Relaxed point defects in Ba5Sn4O13 (P4/mmm)

Each is one defect in a periodic cell, named by the atoms that it adds and removes. Nearby atoms may have rearranged, and its site needn't be the most stable one. Unless it was free, the lattice is the bulk crystal's, which may come from another functional.

One O vacancy (Ba80O207Sn64, charge +2), relaxed in r2SCAN:
351
Lattice="8.2783 8.2783 0 -8.2783 8.2783 0 0 0 38.1086" pbc="T T T"
O -2.069 4.132 -0.001
Sn 0 4.12 0.024
O 2.07 4.132 -0.001
O -4.146 6.21 -0.001
O 4.148 6.21 -0.001
Sn -4.159 8.279 0.024
Sn 4.16 8.279 0.024
O -4.146 10.349 -0.001
O 4.148 10.349 -0.001
O -2.069 12.427 -0.001
Sn 0 12.439 0.024
O 2.07 12.427 -0.001
O 0.001 1.981 0.221
O -6.298 8.279 0.222
O 6.3 8.279 0.221
O 0.001 14.578 0.222
Ba -2.183 2.186 1.988
Ba -6.093 6.097 1.988
Ba 6.095 6.093 1.988
Ba -2.047 6.229 1.964
Ba 2.048 6.234 1.964
O -0.001 8.279 2.04
Ba -2.046 10.329 1.964
Ba 2.047 10.323 1.964
Ba -6.094 10.461 1.988
O -4.14 4.139 2.056
O 0.002 4.148 2.078
O 4.138 4.14 2.056
O -4.129 8.279 2.078
O 4.134 8.279 2.078
O 0.002 12.411 2.078
O -2.04 2.039 4.595
O 2.04 2.041 4.596
O -6.239 6.238 4.596
O -2.071 6.209 4.597
O 2.071 6.207 4.597
O 6.239 6.24 4.596
O -2.071 10.349 4.597
O 2.071 10.351 4.597
Ba -4.137 4.141 4.78
Ba -0.002 4.148 4.764
Ba 4.141 4.14 4.78
Ba -4.132 8.279 4.764
Ba 0.002 8.28 4.761
Ba 4.129 8.279 4.764
Ba -0.002 12.41 4.764
Ba 0.001 0.001 4.884
Sn -2.072 2.073 6.682
O 0 2.052 6.681
Sn 2.072 2.073 6.682
O -2.07 4.137 6.66
O 2.07 4.137 6.66
Sn -6.206 6.207 6.683
O -4.142 6.209 6.661
Sn -2.068 6.211 6.674
O 0 6.209 6.673
Sn 2.068 6.211 6.674
O 4.142 6.209 6.66
Sn 6.207 6.207 6.682
O -6.227 8.279 6.682
O -2.07 8.279 6.673
O 2.07 8.279 6.673
O 6.227 8.279 6.681
O -4.142 10.349 6.66
Sn -2.068 10.347 6.674
O 0 10.349 6.673
Sn 2.068 10.347 6.674
O 4.142 10.349 6.66
O -2.07 12.421 6.661
O 2.07 12.421 6.66
O 0 14.506 6.682
O -2.074 2.074 8.736
O 2.074 2.075 8.736
O -6.204 6.205 8.737
O -2.075 6.204 8.731
O 2.075 6.204 8.731
O 6.205 6.205 8.737
O -2.075 10.354 8.731
O 2.075 10.354 8.731
Ba 0 0.001 8.804
Ba -4.139 4.14 8.788
Ba 0 4.142 8.785
Ba 4.14 4.14 8.787
Ba -4.137 8.279 8.785
Ba 0.001 8.279 8.778
Ba 4.137 8.279 8.785
Ba 0 12.416 8.785
Sn -2.07 2.071 10.812
O 0 2.07 10.789
Sn 2.071 2.071 10.812
O -2.069 4.14 10.792
O 2.069 4.14 10.792
Sn -6.208 6.208 10.813
O -4.139 6.21 10.792
Sn -2.069 6.21 10.809
O 0 6.209 10.783
Sn 2.07 6.21 10.809
O 4.139 6.21 10.792
Sn 6.208 6.208 10.813
O -6.209 8.279 10.789
O -2.07 8.279 10.783
O 2.07 8.279 10.783
O 6.209 8.279 10.789
O -4.139 10.349 10.792
Sn -2.069 10.349 10.809
O 0 10.349 10.783
Sn 2.07 10.349 10.809
O 4.139 10.349 10.791
O -2.069 12.418 10.791
O 2.069 12.418 10.791
O 0 14.488 10.789
Ba 0 0.001 12.891
O -2.069 2.07 12.864
O 2.069 2.07 12.864
Ba -4.139 4.14 12.889
Ba 0 4.141 12.888
Ba 4.139 4.14 12.889
O -6.209 6.21 12.864
O -2.068 6.211 12.862
O 2.068 6.211 12.862
O 6.209 6.21 12.864
Ba -4.138 8.279 12.888
Ba 0 8.279 12.886
Ba 4.139 8.279 12.888
O -2.068 10.347 12.862
O 2.068 10.346 12.862
Ba 0 12.417 12.888
Sn -2.07 2.07 14.934
O 0 2.07 14.92
Sn 2.07 2.07 14.934
O -2.069 4.14 14.918
O 2.07 4.14 14.918
Sn -6.209 6.209 14.934
O -4.139 6.209 14.918
Sn -2.069 6.209 14.933
O 0 6.209 14.919
Sn 2.069 6.209 14.933
O 4.139 6.209 14.918
Sn 6.209 6.209 14.934
O -6.209 8.279 14.92
O -2.069 8.279 14.919
O 2.069 8.279 14.919
O 6.209 8.279 14.92
O -4.139 10.348 14.918
Sn -2.069 10.348 14.933
O 0 10.348 14.919
Sn 2.07 10.348 14.933
O 4.139 10.348 14.918
O -2.07 12.418 14.918
O 2.07 12.418 14.918
O 0 14.487 14.92
Ba 0 0 17.001
O -2.07 2.07 16.989
O 2.07 2.07 16.989
Ba -4.139 4.139 17
Ba 0 4.14 17
Ba 4.139 4.14 17
O -6.208 6.209 16.989
O -2.069 6.209 16.989
O 2.07 6.209 16.989
O 6.208 6.209 16.989
Ba -4.139 8.279 17
Ba 0 8.279 17
Ba 4.139 8.279 17
O -2.069 10.348 16.989
O 2.07 10.348 16.989
Ba 0 12.417 17
Sn -2.07 2.07 19.055
O 0 2.07 19.051
Sn 2.07 2.07 19.055
O -2.069 4.139 19.052
O 2.07 4.139 19.052
Sn -6.209 6.209 19.055
O -4.139 6.209 19.052
Sn -2.069 6.209 19.055
O 0 6.209 19.051
Sn 2.07 6.209 19.055
O 4.139 6.209 19.051
Sn 6.209 6.209 19.055
O -6.209 8.278 19.051
O -2.069 8.278 19.051
O 2.069 8.278 19.051
O 6.209 8.278 19.051
O -4.139 10.348 19.051
Sn -2.069 10.348 19.055
O 0 10.348 19.051
Sn 2.07 10.348 19.055
O 4.139 10.348 19.051
O -2.069 12.418 19.051
O 2.07 12.418 19.052
O 0 14.487 19.051
Ba 0 0 21.112
O -2.07 2.07 21.117
O 2.07 2.07 21.117
Ba -4.139 4.139 21.112
Ba 0 4.14 21.112
Ba 4.139 4.139 21.112
O -6.208 6.209 21.117
O -2.069 6.209 21.117
O 2.069 6.209 21.117
O 6.209 6.209 21.117
Ba -4.139 8.278 21.112
Ba 0 8.278 21.112
Ba 4.139 8.278 21.112
O -2.069 10.348 21.117
O 2.069 10.348 21.117
Ba 0 12.417 21.112
Sn -2.07 2.07 23.175
O 0 2.07 23.182
Sn 2.07 2.07 23.175
O -2.069 4.139 23.183
O 2.069 4.139 23.183
Sn -6.209 6.209 23.175
O -4.139 6.209 23.183
Sn -2.069 6.209 23.176
O 0 6.209 23.183
Sn 2.07 6.209 23.176
O 4.139 6.209 23.183
Sn 6.209 6.209 23.175
O -6.209 8.278 23.182
O -2.07 8.278 23.183
O 2.07 8.278 23.183
O 6.209 8.278 23.182
O -4.139 10.348 23.183
Sn -2.069 10.348 23.176
O 0 10.348 23.183
Sn 2.07 10.348 23.176
O 4.139 10.348 23.183
O -2.069 12.418 23.183
O 2.069 12.417 23.183
O 0 14.487 23.182
Ba 0 0 25.222
O -2.069 2.069 25.242
O 2.069 2.069 25.242
Ba -4.139 4.139 25.223
Ba 0 4.14 25.224
Ba 4.139 4.139 25.223
O -6.209 6.209 25.242
O -2.07 6.209 25.243
O 2.07 6.208 25.243
O 6.209 6.209 25.242
Ba -4.139 8.278 25.224
Ba 0 8.278 25.224
Ba 4.139 8.278 25.224
O -2.07 10.348 25.243
O 2.07 10.348 25.243
Ba 0 12.417 25.224
Sn -2.07 2.07 27.297
O 0 2.069 27.314
Sn 2.07 2.07 27.297
O -2.07 4.139 27.314
O 2.07 4.139 27.314
Sn -6.208 6.208 27.297
O -4.139 6.209 27.314
Sn -2.069 6.209 27.299
O 0 6.209 27.313
Sn 2.069 6.209 27.299
O 4.139 6.209 27.314
Sn 6.209 6.208 27.297
O -6.209 8.278 27.314
O -2.069 8.278 27.313
O 2.069 8.278 27.313
O 6.209 8.278 27.314
O -4.139 10.348 27.314
Sn -2.069 10.348 27.299
O 0 10.348 27.313
Sn 2.069 10.348 27.299
O 4.139 10.348 27.314
O -2.07 12.417 27.314
O 2.07 12.417 27.314
O 0 14.488 27.314
Ba 0 0 29.319
Ba -4.139 4.139 29.324
Ba 0 4.141 29.328
Ba 4.14 4.139 29.324
Ba -4.137 8.278 29.328
Ba 0 8.278 29.329
Ba 4.137 8.278 29.328
Ba 0 12.415 29.328
O -2.069 2.069 29.37
O 2.069 2.069 29.37
O -6.209 6.209 29.37
O -2.068 6.21 29.372
O 2.068 6.21 29.372
O 6.209 6.209 29.37
O -2.068 10.346 29.372
O 2.068 10.346 29.372
Sn -2.072 2.072 31.425
O 0 2.075 31.431
Sn 2.072 2.072 31.425
O -2.068 4.14 31.432
O 2.068 4.14 31.432
Sn -6.206 6.207 31.425
O -4.138 6.21 31.432
Sn -2.068 6.21 31.432
O 0 6.207 31.438
Sn 2.069 6.21 31.432
O 4.138 6.21 31.432
Sn 6.207 6.207 31.426
O -6.204 8.278 31.431
O -2.071 8.278 31.438
O 2.072 8.278 31.438
O 6.204 8.278 31.432
O -4.138 10.346 31.432
Sn -2.068 10.347 31.432
O 0 10.35 31.438
Sn 2.069 10.347 31.432
O 4.138 10.346 31.432
O -2.068 12.416 31.432
O 2.068 12.416 31.432
O 0 14.482 31.432
Ba 0.001 0 33.291
Ba -4.138 4.139 33.323
Ba -0.001 4.137 33.34
Ba -4.143 8.279 33.34
Ba 0.002 8.278 33.341
Ba 4.141 8.278 33.34
Ba -4.137 12.417 33.323
Ba -0.001 12.42 33.34
O -2.077 2.076 33.503
O 2.077 2.078 33.503
O -6.202 6.201 33.503
O -2.071 6.208 33.513
O 2.072 6.207 33.513
O 6.202 6.203 33.503
O -2.071 10.349 33.513
O 2.072 10.351 33.513
O 0 0 35.915
O -4.14 4.14 36.026
O 4.139 4.14 36.026
O -0.001 8.279 36.024
Ba -2.109 2.113 36.092
Ba 2.11 2.109 36.092
O 0.001 4.019 36.082
Ba -6.168 6.171 36.092
Ba -2.064 6.214 36.134
Ba 2.065 6.217 36.134
Ba 6.169 6.168 36.092
O -4.26 8.28 36.082
O 4.263 8.28 36.082
Ba -2.064 10.346 36.134
Ba 2.065 10.342 36.134
O 0.002 12.541 36.082
Sn 0.001 0.001 37.885
Sn -4.139 4.14 38.083
Sn 4.14 4.14 38.083
O 0.001 6.198 38.078
O -2.081 8.279 38.078
Sn 0.001 8.279 38.08
O 2.082 8.28 38.078
O 0.001 10.361 38.077

One interstitial Ba atom (Ba81O208Sn64, charge +2), loosely relaxed in r2SCAN:
353
Lattice="8.2783 8.2783 0 -8.2783 8.2783 0 0 0 38.1086" pbc="T T T"
O 0.046 2.097 0.027
O -4.188 6.18 0.026
O -4.188 10.375 0.027
O 0.046 14.458 0.026
Sn -8.243 8.277 0.062
Sn -4.176 8.278 0.062
O -6.21 8.278 0.473
Ba 2.068 2.613 1.819
Ba 2.069 13.943 1.818
Ba -2.053 6.205 1.934
Ba 6.191 6.206 1.935
Ba 2.069 6.302 1.923
Ba -2.052 10.35 1.935
Ba 2.069 10.252 1.923
Ba 6.19 10.349 1.935
O 0.002 4.228 2.017
O 4.136 4.228 2.017
O -0.006 8.277 2.043
O 4.143 8.277 2.043
O 0.002 12.327 2.017
O 4.135 12.327 2.017
O -3.953 8.277 2.158
O 8.091 8.277 2.158
Ba -6.209 8.277 3.328
O 2.069 2.24 4.544
O 2.069 14.315 4.544
O 2.069 6.2 4.627
O 2.069 10.357 4.627
O -1.994 6.223 4.659
O 6.132 6.223 4.66
O -1.995 10.333 4.659
O 6.132 10.334 4.659
Ba -0.005 4.16 4.761
Ba 4.143 4.161 4.762
Ba 0.081 8.279 4.771
Ba 4.057 8.279 4.771
Ba -0.006 12.396 4.762
Ba 4.143 12.396 4.762
Ba -3.653 8.278 4.905
Ba 7.791 8.279 4.904
O -6.209 8.278 6.281
Sn -6.209 6.231 6.639
Sn -6.209 10.326 6.639
O -0.026 2.029 6.674
O -2.07 4.139 6.683
O 2.069 4.111 6.732
O -4.114 6.25 6.674
Sn -2.022 6.178 6.747
O 0.023 6.174 6.72
Sn 2.069 6.193 6.711
O 4.115 6.174 6.72
Sn 6.16 6.178 6.747
O 2.069 8.278 6.682
O -4.114 10.307 6.674
Sn -2.022 10.379 6.747
O 0.023 10.384 6.721
Sn 2.069 10.365 6.711
O 4.115 10.384 6.72
Sn 6.16 10.379 6.747
O -2.07 12.418 6.683
O 2.069 12.446 6.732
O -0.026 14.528 6.674
O -1.941 8.279 6.8
O 6.079 8.279 6.8
O -6.209 6.345 8.708
O -6.209 10.212 8.708
O -2.077 2.123 8.781
Ba 0.016 4.121 8.815
Ba 4.122 4.122 8.815
Ba -4.156 4.158 8.814
O -2.063 6.156 8.78
O 2.069 6.239 8.773
Ba -4.115 8.279 8.83
Ba 0.025 8.279 8.83
Ba 4.114 8.278 8.829
Ba 8.253 8.279 8.83
O 2.069 10.318 8.772
O -2.064 10.401 8.781
Ba 0.015 12.436 8.815
O -2.076 14.435 8.781
O 2.069 4.121 10.744
O 2.069 12.436 10.744
O 0.002 2.063 10.801
Sn -6.209 6.222 10.825
O -4.141 6.215 10.801
Sn -2.065 6.206 10.849
O 0.004 6.203 10.826
Sn 2.069 6.202 10.845
O 4.135 6.201 10.826
Sn 6.204 6.206 10.85
O -2.069 8.279 10.776
O 6.206 8.279 10.776
Sn -6.209 10.335 10.825
O -4.141 10.342 10.801
Sn -2.065 10.351 10.85
O 0.003 10.355 10.825
Sn 2.069 10.355 10.845
O 4.135 10.356 10.826
Sn 6.204 10.351 10.85
O 0.002 14.494 10.801
O -2.069 4.139 10.871
O -6.208 8.279 10.859
O 2.07 8.278 10.87
O -2.069 12.418 10.871
Ba 0.002 0 12.916
O 2.069 2.108 12.879
Ba -4.142 4.146 12.914
Ba 0.002 4.134 12.914
O -2.076 6.248 12.888
O 2.07 6.156 12.886
O 6.214 6.248 12.888
Ba -4.142 8.279 12.916
Ba 0.001 8.279 12.918
Ba 4.138 8.278 12.918
O -2.075 10.309 12.888
O 6.214 10.309 12.888
O 2.069 10.401 12.886
Ba -4.142 12.412 12.914
Ba 0.002 12.424 12.914
O 2.069 14.45 12.879
O 0 2.069 14.929
O -2.07 4.139 14.895
O -4.14 6.211 14.929
O 0 6.207 14.925
O 4.139 6.208 14.926
O -6.21 8.279 14.894
O 2.069 8.279 14.89
O -4.14 10.346 14.928
O 0 10.35 14.926
O 4.139 10.349 14.926
O -2.07 12.418 14.896
O 0 14.488 14.928
Sn -2.07 2.069 14.956
Sn 2.069 2.069 14.953
O 2.07 4.138 14.962
Sn -6.209 6.21 14.953
Sn -2.069 6.21 14.956
Sn 2.069 6.207 14.955
Sn 6.208 6.21 14.956
O -2.068 8.278 14.962
O 6.208 8.278 14.962
Sn -2.069 10.347 14.956
Sn 2.069 10.351 14.955
O 2.07 12.42 14.962
Ba 0 0 17.022
O -2.07 2.095 17.005
Ba -4.14 4.14 17.023
Ba 0 4.138 17.023
Ba 4.139 4.138 17.023
O -6.209 6.236 17.005
O -2.069 6.183 17.005
O 2.069 6.236 17.005
Ba -4.139 8.278 17.022
Ba -0.001 8.278 17.023
Ba 4.14 8.278 17.022
O -6.209 10.321 17.005
O 2.07 10.321 17.004
O -2.069 10.373 17.005
Ba 0.001 12.419 17.023
O -2.07 14.462 17.005
O 2.069 4.139 19.04
O -2.07 8.278 19.044
O 6.208 8.278 19.044
O 2.069 12.417 19.041
Sn -2.07 2.071 19.074
O 0 2.069 19.062
Sn 2.07 2.069 19.074
O -2.069 4.139 19.081
Sn -6.209 6.21 19.074
O -4.139 6.208 19.062
Sn -2.069 6.207 19.074
O 0 6.209 19.063
Sn 2.07 6.21 19.074
O 4.139 6.208 19.062
Sn 6.209 6.208 19.074
O -6.208 8.278 19.082
O 2.07 8.278 19.081
O -4.139 10.348 19.062
Sn -2.069 10.349 19.074
O 0 10.347 19.062
Sn 2.07 10.347 19.074
O 4.139 10.348 19.062
O -2.069 12.417 19.081
O 0 14.487 19.062
Ba 0.001 0 21.134
O 2.07 2.084 21.127
Ba -4.138 4.139 21.134
Ba -0.001 4.139 21.134
Ba 4.14 4.139 21.134
O -2.07 6.222 21.127
O 2.07 6.194 21.127
O 6.209 6.222 21.127
Ba -4.14 8.278 21.134
Ba 0.001 8.278 21.134
Ba 4.138 8.278 21.134
O -2.069 10.335 21.127
O 6.209 10.335 21.127
O 2.069 10.362 21.127
Ba -0.001 12.417 21.134
O 2.07 14.472 21.127
Sn -2.069 2.069 23.184
O 0 2.069 23.187
Sn 2.07 2.07 23.184
O -2.07 4.139 23.176
O 2.07 4.139 23.2
Sn -6.209 6.208 23.184
O -4.139 6.209 23.187
Sn -2.069 6.209 23.183
O 0 6.209 23.186
Sn 2.07 6.208 23.184
O 4.139 6.209 23.187
Sn 6.209 6.209 23.184
O -6.209 8.278 23.174
O -2.069 8.278 23.198
O 2.07 8.278 23.174
O 6.209 8.278 23.198
O -4.139 10.348 23.186
Sn -2.069 10.347 23.183
O 0 10.348 23.186
Sn 2.07 10.348 23.184
O 4.139 10.347 23.186
O -2.07 12.417 23.176
O 2.07 12.417 23.2
O 0 14.487 23.186
Ba 0 0 25.236
O -2.07 2.074 25.243
Ba -4.14 4.139 25.236
Ba 0.001 4.138 25.236
Ba 4.139 4.138 25.236
O -6.209 6.215 25.243
O -2.069 6.203 25.243
O 2.069 6.215 25.243
Ba -4.139 8.278 25.236
Ba -0.001 8.278 25.236
Ba 4.14 8.278 25.236
O -6.208 10.341 25.243
O 2.07 10.341 25.243
O -2.069 10.353 25.243
Ba 0.001 12.418 25.236
O -2.07 14.482 25.243
Sn -2.069 2.07 27.298
O 0.001 2.069 27.303
Sn 2.07 2.068 27.298
O -2.07 4.139 27.307
O 2.07 4.138 27.301
Sn -6.209 6.209 27.298
O -4.14 6.208 27.303
Sn -2.07 6.208 27.298
O -0.001 6.208 27.305
Sn 2.07 6.209 27.297
O 4.14 6.208 27.305
O -6.209 8.278 27.307
O -2.07 8.278 27.303
O 2.069 8.278 27.309
O 6.21 8.278 27.303
O -4.14 10.348 27.304
Sn -2.07 10.348 27.298
O -0.001 10.348 27.305
Sn 2.07 10.347 27.297
O 4.14 10.348 27.305
O -2.07 12.417 27.307
O 2.069 12.418 27.301
Sn -2.069 14.486 27.298
O 0.001 14.486 27.304
Ba -4.138 4.138 29.323
Ba -0.001 4.139 29.322
Ba 4.141 4.139 29.323
Ba -8.277 8.278 29.324
Ba -4.141 8.278 29.323
Ba -0.001 8.278 29.322
Ba 4.139 8.278 29.322
Ba -0.002 12.416 29.323
O -2.065 2.072 29.361
O -6.209 6.214 29.363
O -2.074 6.205 29.361
O 2.07 6.205 29.358
O -6.209 10.342 29.363
O -2.074 10.35 29.361
O 2.069 10.35 29.358
O -2.065 14.484 29.361
Sn -2.066 2.067 31.417
O 0.003 2.065 31.424
Sn 2.069 2.072 31.419
O -2.07 4.139 31.422
O 2.069 4.139 31.411
O -4.142 6.213 31.424
Sn -2.073 6.21 31.417
O -0.003 6.21 31.412
Sn 2.07 6.209 31.411
O 4.142 6.209 31.412
O -6.209 8.278 31.438
O -2.078 8.278 31.412
O 2.07 8.278 31.405
O 6.217 8.278 31.412
O -4.142 10.343 31.424
Sn -2.073 10.345 31.417
O -0.003 10.345 31.412
Sn 2.07 10.346 31.411
O 4.142 10.346 31.412
O -2.069 12.417 31.422
O 2.069 12.417 31.411
Sn -2.066 14.488 31.417
O 0.003 14.491 31.424
Sn 2.07 14.484 31.419
Ba -0.005 4.146 33.322
Ba 4.144 4.147 33.322
Ba -8.267 8.278 33.335
Ba -4.151 8.277 33.336
Ba -0.007 8.278 33.319
Ba 4.147 8.276 33.319
Ba -0.004 12.408 33.322
Ba 4.144 12.409 33.322
O 2.07 2.077 33.495
O -2.077 6.223 33.488
O 2.069 6.209 33.475
O 6.217 6.223 33.489
O -2.078 10.333 33.488
O 2.07 10.347 33.475
O 6.216 10.333 33.489
O 2.069 14.48 33.495
O -4.106 4.139 35.988
O -0.035 4.137 35.988
O -0.017 8.278 36.001
O 4.154 8.278 36.001
O -4.106 12.415 35.989
O -0.036 12.417 35.988
Ba -2.033 2.052 36.101
Ba 2.068 2.079 36.098
Ba -2.108 6.225 36.101
Ba 2.069 6.254 36.082
O -8.115 8.277 36.11
O -4.305 8.278 36.111
Ba -2.108 10.331 36.1
Ba 2.069 10.303 36.082
Ba -2.034 14.503 36.101
Ba 2.069 14.476 36.099
Sn -0.031 4.186 38.026
Sn 4.168 4.186 38.026
O 2.068 4.279 38.003
O 2.068 12.276 38.003
Sn -0.031 12.369 38.026
Sn 4.167 12.369 38.026
O -2.071 4.138 38.093
O -0.043 6.231 38.063
O 4.179 6.231 38.063
O -2.11 8.278 38.067
Sn -0.026 8.277 38.059
O 2.068 8.277 38.085
Sn 4.162 8.277 38.059
O 6.247 8.277 38.066
O -0.042 10.324 38.063
O 4.179 10.324 38.063
O -2.071 12.416 38.093
